Relaxed point defects in Ni3Ga4 (P4/mmm)

Each is one defect in a periodic cell, named by the atoms that it adds and removes. Nearby atoms may have rearranged, and its site needn't be the most stable one. Unless it was free, the lattice is the bulk crystal's, which may come from another functional.

One interstitial H atom (Ga8HNi6), relaxed in r2SCAN with the lattice free:
15
Lattice="-4.0939 -4.0939 0 -4.0939 4.0939 -0.0001 4.0939 -0.0001 -5.5647" pbc="T T T"
Ni 2.049 -1.987 -5.539
Ga -0.065 -1.987 -4.158
Ga -2.045 -0.008 -4.158
Ga 2.049 0.127 -4.158
Ga 0.069 2.107 -4.158
H -2.045 2.107 -4.029
Ni -4.092 0.06 -2.829
Ni 0.002 0.06 -2.829
Ga -4.073 -1.987 -1.49
Ga -2.045 0.04 -1.49
Ga -6.139 0.079 -1.49
Ga -4.111 2.107 -1.49
Ni -2.045 2.107 -0.104
Ni -4.092 -4.034 -0.041
Ni -4.092 0.06 -0.041
